Relaxed structures from a DFT study of P substituting for Ti at the (131) twin boundary in C54 TiSi2

They can include metastable forms and reference structures, such as a clean host or a free molecule. Learned potentials proposed many of the starting structures, and made any amorphous part.

A periodic cell (PSi96Ti47), relaxed in r2SCAN with the first 24 atoms held:
144
Lattice="6.2638 7.4844 0 -3.5063 7.4844 0 0 0 27.4326" pbc="T T T"
Ti 1.402 2.964 0.413
Si 0.336 5.353 0.404
Si -0.906 8.06 0.448
Si 3.979 8.061 0.448
Ti 2.78 10.448 0.413
Si 1.715 12.837 0.404
Si 0.205 0.773 0.925
Si 1.583 8.257 0.925
Ti -2.142 5.871 0.962
Ti 2.743 5.87 0.962
Si -1.057 3.393 1.124
Si 0.322 10.877 1.124
Si 1.327 4.375 25.55
Ti 0.109 6.912 25.626
Ti 4.994 6.912 25.626
Si 2.706 11.86 25.55
Si -0.995 9.371 25.68
Si 3.89 9.371 25.68
Si -2.344 6.435 25.895
Si 2.541 6.435 25.895
Si 0.037 1.687 26.008
Si 1.417 9.171 26.008
Ti -1.098 4.062 26.09
Ti 0.281 11.545 26.09
Ti 0.252 6.976 2.622
Ti 5.135 6.975 2.619
Si 1.453 4.506 2.73
Si -0.922 9.435 2.664
Si 3.962 9.434 2.662
Si 2.83 11.989 2.726
Ti 0.15 2.38 3.221
Si -0.996 4.836 3.217
Si 3.889 4.836 3.223
Ti 1.529 9.864 3.224
Si -2.197 7.372 3.282
Si 2.69 7.373 3.287
Si 2.805 13.482 4.945
Ti 2.607 3.528 4.982
Si 1.43 6.004 4.956
Si 0.276 8.529 5
Si 5.16 8.527 4.992
Ti 3.982 11.007 4.972
Si 0.162 3.912 5.544
Ti -1.016 6.394 5.514
Ti 3.872 6.396 5.529
Si -2.169 8.866 5.484
Si 2.713 8.866 5.497
Si 1.544 11.397 5.557
Si -1.108 2.509 7.185
Ti -3.437 7.523 7.231
Si 0.276 10.002 7.201
Si -2.28 5.05 7.262
Si 2.612 5.061 7.286
Ti 1.449 7.532 7.255
Ti 1.336 2.922 7.798
Si 0.163 5.401 7.756
Si -1 7.92 7.824
Si 3.895 7.92 7.848
Ti 2.714 10.397 7.824
Si 1.548 12.886 7.789
Si 0.049 1.558 9.505
Ti -1.108 4.042 9.476
Si -2.273 6.511 9.469
Si 2.631 6.547 9.515
Ti 0.274 11.535 9.512
Si 1.44 9.061 9.565
Si -1.022 9.42 10.001
Si 3.881 9.401 10.048
Si 1.347 4.466 10.079
Ti 0.162 6.912 10.132
Si 2.724 11.927 10.104
Ti 5.072 6.918 10.174
Si 0.038 3.125 11.643
Si -1.119 5.532 11.844
Ti -2.172 8.035 11.758
Si 1.426 10.646 11.827
Si 3.747 5.594 11.947
Ti 2.711 8.089 11.876
Si 0.308 8.589 12.127
Si 1.339 5.863 12.309
Si 5.165 8.54 12.291
Si 2.721 13.302 12.329
Ti 2.453 3.397 12.401
Ti 3.86 10.895 12.4
Si 0.61 2.114 13.819
Ti -0.05 4.551 14.107
Si -1.565 6.606 14.069
Si 3.527 6.88 14.143
P -0.866 8.734 14.125
Si 2.243 9.512 14.122
Ti 1.329 12.001 14.116
Si 2.415 4.254 14.845
Si 1.164 6.628 14.783
Ti 4.724 9.054 14.783
Si 2.386 14.161 14.782
Si 3.764 11.499 14.899
Ti -2.389 7.979 16.338
Si 1.249 10.398 16.304
Si -0.089 2.939 16.439
Si -1.223 5.543 16.401
Ti 2.503 7.97 16.399
Si 3.664 5.503 16.476
Ti 1.21 5.067 17.007
Si -1.119 10.117 16.988
Si 3.702 10.136 16.993
Ti 2.583 12.566 16.98
Si 0.073 7.566 17.087
Si 4.94 7.581 17.059
Si -0.046 1.484 18.694
Ti -1.22 3.957 18.719
Si -2.406 6.439 18.739
Si 1.328 8.995 18.674
Ti 0.152 11.446 18.724
Si 2.477 6.439 18.762
Si 0.037 6.119 19.229
Si 1.222 3.563 19.3
Si 4.931 6.101 19.253
Ti -1.108 8.576 19.277
Ti 3.769 8.579 19.27
Si 2.594 11.063 19.297
Si 2.493 4.978 20.948
Si 3.876 12.462 20.946
Ti 1.319 7.448 20.999
Ti 6.207 7.449 20.995
Si 0.156 9.923 21.027
Si 5.045 9.92 21.025
Si 1.227 2.094 21.534
Si 2.603 9.581 21.523
Ti 0.055 4.579 21.562
Si -1.12 7.056 21.593
Si 3.764 7.061 21.599
Ti 1.434 12.063 21.561
Ti 3.878 10.937 23.249
Ti 2.499 3.453 23.251
Si 1.346 5.939 23.287
Si 0.151 8.456 23.255
Si 5.037 8.458 23.253
Si 2.727 13.423 23.284
Si 0.054 3.067 23.845
Si -1.086 5.58 23.782
Si 3.799 5.584 23.78
Si 1.432 10.551 23.843
Ti -2.285 8.08 23.873
Ti 2.6 8.08 23.872

A periodic cell (PSi96Ti47), relaxed in r2SCAN with the first 24 atoms held:
144
Lattice="6.2638 7.4844 0 -3.5063 7.4844 0 0 0 27.4326" pbc="T T T"
Ti 1.402 2.964 0.413
Si 0.336 5.353 0.404
Si -0.906 8.06 0.448
Si 3.979 8.061 0.448
Ti 2.78 10.448 0.413
Si 1.715 12.837 0.404
Si 0.205 0.773 0.925
Si 1.583 8.257 0.925
Ti -2.142 5.871 0.962
Ti 2.743 5.87 0.962
Si -1.057 3.393 1.124
Si 0.322 10.877 1.124
Si 1.327 4.375 25.55
Ti 0.109 6.912 25.626
Ti 4.994 6.912 25.626
Si 2.706 11.86 25.55
Si -0.995 9.371 25.68
Si 3.89 9.371 25.68
Si -2.344 6.435 25.895
Si 2.541 6.435 25.895
Si 0.037 1.687 26.008
Si 1.417 9.171 26.008
Ti -1.098 4.062 26.09
Ti 0.281 11.545 26.09
Ti 0.236 6.973 2.625
Ti 5.121 6.971 2.622
Si 1.437 4.501 2.732
Si -0.937 9.431 2.666
Si 3.948 9.43 2.666
Si 2.815 11.985 2.729
Ti 0.133 2.373 3.235
Si -1.015 4.828 3.231
Si 3.87 4.829 3.232
Ti 1.512 9.856 3.234
Si -2.214 7.365 3.297
Si 2.672 7.366 3.298
Ti 2.573 3.514 4.987
Si 1.396 5.987 4.964
Si 0.243 8.516 5.007
Si 5.128 8.519 5.011
Ti 3.951 10.996 4.988
Si 2.774 13.472 4.963
Ti -1.05 6.379 5.539
Ti 3.836 6.379 5.541
Si 2.678 8.85 5.51
Si -2.204 8.85 5.507
Si 0.13 3.897 5.571
Si 1.508 11.38 5.571
Si -1.156 2.495 7.214
Si 0.224 9.981 7.217
Si -2.321 5.032 7.294
Si 2.559 5.035 7.291
Ti -3.484 7.506 7.259
Ti 1.397 7.512 7.271
Ti 1.284 2.894 7.832
Si 0.114 5.379 7.804
Ti 2.662 10.376 7.837
Si 1.494 12.861 7.8
Si -1.048 7.908 7.868
Si 3.841 7.902 7.866
Ti -1.164 4.023 9.534
Si -2.329 6.502 9.517
Si 2.558 6.509 9.522
Ti 0.216 11.505 9.532
Si -0.01 1.544 9.56
Si 1.371 9.03 9.586
Si 1.273 4.406 10.107
Ti 0.1 6.89 10.14
Ti 5 6.889 10.14
Si -1.083 9.369 10.072
Si 3.801 9.371 10.064
Si 2.664 11.902 10.118
Si 1.373 10.535 11.764
Si -0.006 3.098 11.856
Si 3.724 5.602 11.926
Ti -2.321 8.042 11.872
Ti 2.553 8.047 11.922
Si -1.182 5.606 11.97
Si 1.289 5.798 12.204
Si 5.02 8.516 12.188
Si 2.683 13.287 12.282
Ti 2.436 3.443 12.405
Si 0.092 8.515 12.381
Ti 3.785 10.902 12.413
Si 1.124 2.091 14.122
Ti -0.018 4.593 14.114
Si -1.21 7.065 14.147
Ti 1.36 12.031 14.124
Si 3.693 6.967 14.151
Si 2.371 9.52 14.216
Si 1.207 7.153 14.343
P -0.02 10.026 14.502
Si 2.562 14.212 14.624
Si 2.39 4.817 14.685
Ti 4.943 9.138 14.681
Si 3.826 11.563 14.861
Si -1.158 5.58 16.326
Si -0.009 3.023 16.403
Ti -2.372 7.997 16.352
Ti 2.573 8.02 16.384
Si 3.723 5.565 16.51
Si 1.381 10.401 16.493
Si 3.844 10.165 16.947
Ti 2.65 12.609 16.929
Ti 1.266 5.122 16.987
Si 0.123 7.583 16.997
Si 4.999 7.632 17.015
Si -1.131 10.159 16.99
Si -0.005 1.507 18.683
Ti -1.175 3.989 18.715
Si -2.36 6.455 18.72
Si 1.368 8.979 18.682
Ti 0.189 11.451 18.684
Si 2.519 6.47 18.752
Si 0.083 6.146 19.202
Si 4.97 6.122 19.223
Ti -1.069 8.594 19.234
Ti 3.818 8.604 19.25
Si 1.258 3.584 19.295
Si 2.64 11.074 19.272
Si 2.527 4.992 20.932
Si 3.905 12.479 20.931
Ti 1.347 7.457 20.998
Ti 6.231 7.462 20.984
Si 0.182 9.934 21.011
Si 5.069 9.938 21.021
Si 1.251 2.106 21.515
Ti 0.087 4.596 21.543
Si 2.627 9.592 21.512
Ti 1.466 12.075 21.543
Si -1.096 7.07 21.577
Si 3.793 7.073 21.582
Ti 2.514 3.459 23.242
Si 0.166 8.463 23.249
Si 5.053 8.467 23.245
Ti 3.892 10.945 23.242
Si 1.361 5.944 23.282
Si 2.742 13.433 23.274
Si 0.068 3.074 23.836
Si -1.073 5.588 23.772
Si 3.813 5.586 23.772
Si 1.446 10.556 23.835
Ti -2.271 8.086 23.867
Ti 2.614 8.085 23.864

A slab (PSi96Ti47), relaxed in r2SCAN with the first 24 atoms held:
144
Lattice="6.2638 7.4844 0 -3.5063 7.4844 0 0 0 38.73" pbc="T T F"
Si 1.315 4.378 17.936
Si 2.694 11.862 17.936
Ti 0.093 6.913 18.009
Ti 4.978 6.913 18.009
Si -1.007 9.375 18.069
Si 3.877 9.375 18.069
Si -2.359 6.437 18.291
Si 2.526 6.437 18.291
Si 0.026 1.689 18.4
Si 1.405 9.173 18.4
Ti -1.11 4.064 18.481
Ti 0.269 11.548 18.481
Ti 1.395 2.971 20.236
Si 0.334 5.364 20.227
Ti 2.774 10.455 20.236
Si 1.713 12.848 20.227
Si -0.907 8.068 20.274
Si 3.978 8.069 20.274
Si 0.205 0.783 20.758
Ti -2.143 5.876 20.789
Ti 2.742 5.876 20.789
Si 1.584 8.267 20.758
Si -1.062 3.403 20.951
Si 0.317 10.887 20.951
Si 1.092 1.936 6.495
Ti -0.035 4.476 6.538
Si -1.268 6.989 6.533
Si 3.617 6.989 6.533
Si 2.471 9.42 6.495
Ti 1.344 11.96 6.538
Si 1.172 6.691 7.026
Si 2.551 14.176 7.026
Si 2.393 4.011 7.105
Ti 0.052 9.141 7.096
Ti 4.937 9.141 7.096
Si 3.772 11.496 7.105
Si -1.224 5.548 8.695
Si 3.661 5.548 8.695
Si -0.028 2.968 8.813
Ti -2.41 7.976 8.79
Ti 2.475 7.976 8.79
Si 1.351 10.452 8.813
Ti 1.215 5.13 9.306
Si -1.109 10.135 9.293
Si 3.776 10.135 9.293
Ti 2.593 12.614 9.306
Si 0.037 7.598 9.369
Si 4.922 7.598 9.369
Si -0.063 1.495 11.052
Ti -1.228 3.973 11.073
Si -2.404 6.454 11.095
Si 2.481 6.454 11.095
Si 1.315 8.979 11.051
Ti 0.151 11.457 11.074
Si 0.041 6.115 11.611
Si 4.926 6.115 11.611
Ti -1.123 8.591 11.649
Ti 3.762 8.591 11.649
Si 1.214 3.588 11.653
Si 2.593 11.073 11.653
Si 2.489 4.987 13.308
Si 3.868 12.472 13.308
Ti 1.314 7.462 13.361
Ti 6.199 7.462 13.361
Si 0.149 9.936 13.394
Si 5.034 9.936 13.394
Si 1.216 2.11 13.899
Ti 0.05 4.591 13.93
Si 2.594 9.594 13.899
Ti 1.429 12.076 13.93
Si -1.128 7.067 13.966
Si 3.757 7.067 13.966
Ti 2.49 3.461 15.626
Si 0.143 8.467 15.631
Si 5.027 8.467 15.631
Ti 3.869 10.946 15.626
Si 1.339 5.949 15.658
Si 2.717 13.433 15.657
Si 0.044 3.076 16.224
Si -1.095 5.59 16.16
Si 3.79 5.59 16.16
Si 1.423 10.56 16.224
Ti -2.293 8.087 16.256
Ti 2.591 8.087 16.256
Ti 0.248 6.984 22.458
Ti 5.131 6.984 22.454
Si -0.929 9.442 22.498
Si 3.954 9.444 22.5
Si 1.448 4.512 22.566
Si 2.823 11.997 22.564
Ti 0.142 2.382 23.058
Si -1.003 4.838 23.055
Si 3.882 4.842 23.064
Si -2.201 7.376 23.121
Si 2.685 7.377 23.123
Ti 1.519 9.869 23.062
Ti 2.596 3.526 24.827
Si 1.423 5.995 24.789
Si 0.267 8.527 24.84
Si 5.152 8.531 24.84
Ti 3.974 11.01 24.821
Si 2.797 13.478 24.787
Si -2.18 8.862 25.343
Si 2.704 8.866 25.34
Si 0.153 3.908 25.407
Ti -1.023 6.389 25.369
Ti 3.862 6.395 25.386
Si 1.535 11.396 25.419
Si -1.117 2.515 27.053
Si -2.289 5.035 27.116
Si 2.606 5.049 27.135
Ti -3.465 7.511 27.078
Ti 1.434 7.52 27.08
Si 0.267 9.995 27.064
Si 0.161 5.385 27.627
Ti 1.335 2.91 27.68
Si -1.019 7.911 27.687
Si 3.866 7.924 27.695
Ti 2.704 10.387 27.668
Si 1.53 12.868 27.659
Si -2.302 6.524 29.347
Si 0.041 1.571 29.393
Ti -1.105 4.08 29.418
Si 2.599 6.569 29.42
Si 1.413 9.099 29.463
Ti 0.253 11.542 29.45
Si -1.016 9.25 29.841
Ti 0.137 6.886 29.908
Ti 5.042 6.946 29.947
Si 3.88 9.402 29.944
Si 1.319 4.503 29.968
Si 2.701 11.971 30.055
Si -0.089 2.883 31.497
Si 1.416 10.442 31.638
Si -1.142 5.566 31.731
Ti -2.38 8.034 31.652
Ti 2.492 8.152 31.673
P 2.86 3.951 31.98
Si 3.755 6.007 31.962
Si 0.022 8.338 32.237
Si 2.628 13.369 32.218
Si 1.111 6.177 32.312
Si 4.919 8.347 32.33
Ti 3.84 10.917 32.251

A slab (PSi96Ti47), relaxed in r2SCAN with the first 24 atoms held:
144
Lattice="6.2638 7.4844 0 -3.5063 7.4844 0 0 0 38.73" pbc="T T F"
Si 1.315 4.378 17.936
Si 2.694 11.862 17.936
Ti 0.093 6.913 18.009
Ti 4.978 6.913 18.009
Si -1.007 9.375 18.069
Si 3.877 9.375 18.069
Si -2.359 6.437 18.291
Si 2.526 6.437 18.291
Si 0.026 1.689 18.4
Si 1.405 9.173 18.4
Ti -1.11 4.064 18.481
Ti 0.269 11.548 18.481
Ti 1.395 2.971 20.236
Si 0.334 5.364 20.227
Ti 2.774 10.455 20.236
Si 1.713 12.848 20.227
Si -0.907 8.068 20.274
Si 3.978 8.069 20.274
Si 0.205 0.783 20.758
Ti -2.143 5.876 20.789
Ti 2.742 5.876 20.789
Si 1.584 8.267 20.758
Si -1.062 3.403 20.951
Si 0.317 10.887 20.951
Si 1.093 1.936 6.495
Ti -0.033 4.477 6.538
Si -1.267 6.99 6.533
Si 3.618 6.99 6.533
Si 2.472 9.421 6.495
Ti 1.345 11.961 6.538
Si 1.173 6.692 7.026
Si 2.552 14.177 7.026
Si 2.395 4.012 7.105
Ti 0.053 9.142 7.096
Ti 4.938 9.142 7.096
Si 3.774 11.497 7.105
Si -1.223 5.549 8.695
Si 3.662 5.55 8.695
Si -0.027 2.969 8.813
Ti -2.409 7.977 8.791
Ti 2.476 7.977 8.79
Si 1.352 10.453 8.813
Ti 1.216 5.131 9.306
Si -1.108 10.135 9.293
Si 3.777 10.135 9.293
Ti 2.595 12.615 9.306
Si 0.038 7.599 9.369
Si 4.923 7.599 9.37
Si -0.063 1.496 11.052
Ti -1.227 3.974 11.074
Si -2.403 6.455 11.096
Si 2.482 6.455 11.095
Si 1.316 8.98 11.052
Ti 0.152 11.458 11.074
Si 0.042 6.116 11.611
Si 4.927 6.116 11.611
Ti -1.122 8.592 11.649
Ti 3.763 8.592 11.649
Si 1.215 3.589 11.653
Si 2.594 11.074 11.653
Si 2.49 4.988 13.308
Si 3.869 12.473 13.308
Ti 1.314 7.462 13.361
Ti 6.199 7.463 13.361
Si 0.15 9.936 13.394
Si 5.035 9.936 13.394
Si 1.216 2.11 13.899
Ti 0.051 4.592 13.93
Si 2.595 9.595 13.899
Ti 1.429 12.076 13.931
Si -1.127 7.068 13.966
Si 3.758 7.067 13.966
Ti 2.49 3.461 15.626
Si 0.143 8.468 15.631
Si 5.028 8.468 15.632
Ti 3.869 10.946 15.626
Si 1.339 5.949 15.657
Si 2.718 13.434 15.658
Si 0.044 3.076 16.224
Si -1.095 5.591 16.16
Si 3.79 5.591 16.16
Si 1.423 10.56 16.224
Ti -2.293 8.088 16.256
Ti 2.592 8.088 16.256
Ti 0.249 6.984 22.458
Ti 5.131 6.984 22.454
Si -0.93 9.443 22.497
Si 3.953 9.443 22.498
Si 1.447 4.513 22.568
Si 2.823 11.997 22.563
Ti 0.141 2.382 23.059
Si -1.003 4.839 23.053
Si 3.882 4.843 23.064
Si -2.202 7.374 23.118
Si 2.685 7.377 23.126
Ti 1.52 9.869 23.064
Ti 2.599 3.526 24.83
Si 1.426 5.995 24.792
Si 0.266 8.527 24.841
Si 5.145 8.534 24.841
Ti 3.972 11.012 24.819
Si 2.795 13.48 24.79
Si -2.186 8.859 25.326
Si 2.703 8.87 25.347
Si 0.154 3.907 25.398
Ti -1.021 6.386 25.363
Ti 3.862 6.397 25.392
Si 1.537 11.4 25.422
Si -1.122 2.526 27.057
Si -2.294 5.042 27.119
Si 2.603 5.046 27.132
Ti -3.467 7.522 27.084
Ti 1.439 7.523 27.091
Si 0.274 9.998 27.068
Ti 1.334 2.905 27.641
Si 0.162 5.375 27.616
Si -1.014 7.871 27.611
Si 3.87 7.936 27.694
Ti 2.7 10.399 27.685
Si 1.524 12.87 27.665
Si 0.047 1.6 29.387
Ti -1.112 4.096 29.421
Si -2.282 6.533 29.351
Si 2.627 6.576 29.428
Si 1.442 9.113 29.511
Ti 0.241 11.526 29.496
Si -1.001 9.24 29.707
Ti 0.165 6.9 29.91
Ti 5.06 6.959 29.921
Si 3.893 9.425 29.947
Si 1.298 4.506 29.956
Si 2.704 12.001 30.07
Si -0.076 2.912 31.523
Ti -2.28 8.117 31.61
Si 3.807 5.759 31.744
Ti 2.565 8.172 31.696
Si 1.402 10.507 31.651
P 2.325 2.966 31.76
Si -1.105 5.665 31.8
Si 1.339 5.964 32.158
Ti 3.874 10.955 32.222
Si 2.679 13.427 32.196
Si 5.006 8.281 32.299
Si 0.108 8.009 32.42

A slab (PSi96Ti47), relaxed in r2SCAN with the first 24 atoms held:
144
Lattice="6.2638 7.4844 0 -3.5063 7.4844 0 0 0 38.73" pbc="T T F"
Si 1.315 4.378 17.936
Si 2.694 11.862 17.936
Ti 0.093 6.913 18.009
Ti 4.978 6.913 18.009
Si -1.007 9.375 18.069
Si 3.877 9.375 18.069
Si -2.359 6.437 18.291
Si 2.526 6.437 18.291
Si 0.026 1.689 18.4
Si 1.405 9.173 18.4
Ti -1.11 4.064 18.481
Ti 0.269 11.548 18.481
Ti 1.395 2.971 20.236
Si 0.334 5.364 20.227
Ti 2.774 10.455 20.236
Si 1.713 12.848 20.227
Si -0.907 8.068 20.274
Si 3.978 8.069 20.274
Si 0.205 0.783 20.758
Ti -2.143 5.876 20.789
Ti 2.742 5.876 20.789
Si 1.584 8.267 20.758
Si -1.062 3.403 20.951
Si 0.317 10.887 20.951
P 0.415 10.004 5.313
Si 3.962 7.095 6.067
Si -1.726 7.468 6.145
Si 1.941 2.342 6.618
Ti 1.238 11.971 6.563
Ti 0.111 4.413 6.68
Si 2.075 9.455 6.714
Si 2.375 5.549 6.93
Si 3.752 11.529 7.043
Ti 4.887 9.205 7.053
Si 2.537 14.112 7.128
Si 0.383 6.972 7.303
Si -1.249 5.498 8.701
Ti 2.463 7.915 8.694
Si -0.038 2.953 8.825
Ti -2.368 7.988 8.771
Si 1.357 10.449 8.816
Si 3.709 5.503 8.878
Si -1.117 10.184 9.178
Ti 1.194 5.148 9.347
Si 4.925 7.627 9.316
Si 3.767 10.141 9.255
Ti 2.629 12.613 9.344
Si 0.043 7.549 9.592
Si -0.061 1.492 11.029
Si 1.342 9.027 11.017
Ti 0.141 11.449 11.032
Ti -1.233 3.969 11.062
Si -2.404 6.458 11.125
Si 2.474 6.469 11.114
Si 0.026 6.105 11.631
Si 4.919 6.13 11.6
Ti -1.118 8.611 11.626
Ti 3.768 8.599 11.639
Si 1.206 3.584 11.656
Si 2.597 11.088 11.664
Si 2.488 4.986 13.307
Si 3.874 12.474 13.323
Ti 1.316 7.462 13.364
Ti 6.198 7.46 13.362
Si 0.147 9.938 13.39
Si 5.039 9.934 13.39
Si 1.217 2.11 13.897
Ti 0.056 4.586 13.939
Si 2.596 9.598 13.889
Ti 1.43 12.077 13.927
Si -1.127 7.075 13.973
Si 3.756 7.069 13.968
Ti 2.49 3.462 15.624
Si 0.145 8.468 15.633
Si 5.029 8.469 15.626
Ti 3.869 10.946 15.623
Si 1.34 5.95 15.66
Si 2.718 13.431 15.659
Si 0.045 3.073 16.229
Si -1.095 5.588 16.161
Si 3.79 5.589 16.16
Si 1.424 10.56 16.224
Ti -2.293 8.088 16.254
Ti 2.593 8.088 16.251
Ti 0.245 6.984 22.455
Ti 5.13 6.984 22.455
Si -0.932 9.443 22.499
Si 3.953 9.443 22.499
Si 1.445 4.513 22.565
Si 2.823 11.996 22.565
Ti 0.141 2.383 23.061
Si -1.004 4.841 23.062
Si 3.882 4.841 23.062
Si -2.203 7.376 23.123
Si 2.682 7.376 23.123
Ti 1.519 9.867 23.061
Ti 2.591 3.525 24.824
Si 1.419 5.994 24.792
Si 0.263 8.53 24.842
Si 5.148 8.53 24.842
Ti 3.97 11.01 24.824
Si 2.798 13.478 24.792
Si -2.183 8.863 25.34
Si 2.702 8.863 25.34
Si 0.15 3.91 25.412
Ti -1.024 6.393 25.377
Ti 3.861 6.393 25.377
Si 1.529 11.394 25.412
Si -1.119 2.517 27.073
Si -2.296 5.046 27.125
Si 2.589 5.046 27.125
Ti -3.46 7.522 27.082
Ti 1.425 7.522 27.082
Si 0.26 10.001 27.073
Si 0.145 5.388 27.643
Si 1.524 12.872 27.643
Ti 1.325 2.905 27.66
Si -1.02 7.914 27.689
Si 3.865 7.914 27.689
Ti 2.704 10.389 27.66
Si 0.061 1.583 29.442
Ti -1.12 4.065 29.436
Si -2.299 6.533 29.37
Si 2.586 6.533 29.37
Si 1.44 9.067 29.442
Ti 0.259 11.549 29.436
Ti 0.14 6.907 29.941
Ti 5.025 6.907 29.941
Si -0.984 9.384 29.921
Si 3.901 9.384 29.921
Si 1.327 4.483 30.04
Si 2.706 11.967 30.04
Si 0.06 2.946 31.633
Ti -2.284 8.08 31.645
Ti 2.601 8.08 31.645
Si 1.439 10.43 31.633
Si -1.163 5.634 31.718
Si 3.722 5.634 31.718
Ti 2.517 3.411 32.198
Si 1.28 5.926 32.206
Si 0.135 8.348 32.238
Si 5.02 8.349 32.239
Ti 3.896 10.895 32.198
Si 2.658 13.41 32.206

A slab (PSi96Ti47), relaxed in r2SCAN with the first 24 atoms held:
144
Lattice="6.2638 7.4844 0 -3.5063 7.4844 0 0 0 38.73" pbc="T T F"
Si 1.315 4.378 17.936
Si 2.694 11.862 17.936
Ti 0.093 6.913 18.009
Ti 4.978 6.913 18.009
Si -1.007 9.375 18.069
Si 3.877 9.375 18.069
Si -2.359 6.437 18.291
Si 2.526 6.437 18.291
Si 0.026 1.689 18.4
Si 1.405 9.173 18.4
Ti -1.11 4.064 18.481
Ti 0.269 11.548 18.481
Ti 1.395 2.971 20.236
Si 0.334 5.364 20.227
Ti 2.774 10.455 20.236
Si 1.713 12.848 20.227
Si -0.907 8.068 20.274
Si 3.978 8.069 20.274
Si 0.205 0.783 20.758
Ti -2.143 5.876 20.789
Ti 2.742 5.876 20.789
Si 1.584 8.267 20.758
Si -1.062 3.403 20.951
Si 0.317 10.887 20.951
Si 3.608 7.016 6.501
Si -1.336 7.186 6.514
Ti 1.339 11.99 6.483
Si 1.157 1.905 6.562
Ti 0.018 4.461 6.581
Si 2.259 9.53 6.612
Si 1.201 6.629 7.084
Ti 4.899 9.156 7.09
Si 2.553 14.138 7.058
Si 2.455 3.988 7.213
Si 3.787 11.527 7.153
Si -1.227 5.585 8.682
Si 3.666 5.591 8.69
Si 1.287 10.43 8.695
Si -0.058 2.958 8.829
Ti -2.429 7.963 8.822
Ti 2.493 8 8.785
Ti 1.214 5.107 9.315
Si -1.14 10.118 9.329
Si 3.749 10.18 9.302
Ti 2.588 12.614 9.324
Si 0.051 7.598 9.36
Si 4.913 7.619 9.365
Si 1.318 8.995 11.021
Si -0.062 1.496 11.073
Ti -1.223 3.974 11.097
Si -2.401 6.448 11.108
Si 2.48 6.46 11.097
Ti 0.158 11.463 11.051
Si 0.043 6.131 11.584
Si 4.928 6.117 11.621
Ti -1.114 8.593 11.643
Ti 3.758 8.604 11.643
Si 1.222 3.591 11.651
Si 2.593 11.076 11.655
Si 2.488 4.99 13.304
Si 3.866 12.468 13.314
Ti 1.315 7.461 13.358
Ti 6.2 7.46 13.369
Si 0.145 9.941 13.388
Si 5.035 9.934 13.401
Si 1.216 2.109 13.903
Ti 0.051 4.591 13.93
Si 2.592 9.596 13.895
Ti 1.426 12.076 13.93
Si -1.125 7.064 13.962
Si 3.756 7.07 13.967
Ti 2.49 3.462 15.624
Si 0.142 8.467 15.627
Si 5.027 8.467 15.632
Ti 3.867 10.944 15.627
Si 1.338 5.95 15.655
Si 2.717 13.432 15.658
Si 0.043 3.076 16.227
Si -1.096 5.588 16.16
Si 3.788 5.591 16.16
Si 1.421 10.559 16.224
Ti -2.294 8.088 16.254
Ti 2.59 8.088 16.255
Ti 0.245 6.983 22.454
Ti 5.131 6.983 22.455
Si -0.932 9.442 22.498
Si 3.954 9.442 22.498
Si 1.444 4.512 22.565
Si 2.824 11.995 22.563
Ti 0.141 2.384 23.063
Si -1.003 4.841 23.063
Si 3.882 4.84 23.061
Si -2.202 7.376 23.124
Si 2.682 7.374 23.121
Ti 1.519 9.868 23.061
Ti 2.591 3.524 24.821
Si 1.419 5.994 24.793
Si 0.263 8.53 24.841
Si 5.15 8.526 24.839
Ti 3.971 11.008 24.824
Si 2.799 13.479 24.794
Si -2.183 8.863 25.343
Si 2.706 8.862 25.336
Si 0.151 3.908 25.415
Ti -1.023 6.395 25.378
Ti 3.861 6.39 25.369
Si 1.528 11.394 25.408
Si -1.119 2.514 27.072
Si -2.292 5.049 27.13
Si 2.594 5.045 27.124
Ti -3.456 7.523 27.09
Ti 1.427 7.526 27.083
Si 0.257 10 27.068
Si 0.153 5.392 27.643
Si 1.522 12.87 27.634
Ti 1.326 2.901 27.664
Si -1.014 7.915 27.698
Si 3.864 7.904 27.676
Ti 2.702 10.388 27.651
Si 0.053 1.569 29.421
Ti -1.124 4.059 29.4
Si -2.297 6.527 29.37
Si 2.577 6.52 29.354
Si 1.433 9.066 29.43
Ti 0.259 11.544 29.42
Ti 5.009 6.902 29.946
Si 3.897 9.392 29.919
Si 1.322 4.484 30.041
Ti 0.134 6.915 29.988
Si -0.999 9.395 29.952
Si 2.704 11.961 30.028
Si 0.015 2.967 31.545
Ti 2.623 8.051 31.608
Si 1.431 10.447 31.621
Si -1.151 5.55 31.684
Si 3.733 5.609 31.726
Ti -2.276 8.076 31.736
Si 1.317 5.879 32.214
Si 5.005 8.37 32.236
Ti 3.882 10.887 32.21
Si 2.647 13.372 32.181
Ti 2.465 3.381 32.264
Si 0.267 8.352 32.298
P -1.229 8.913 33.785
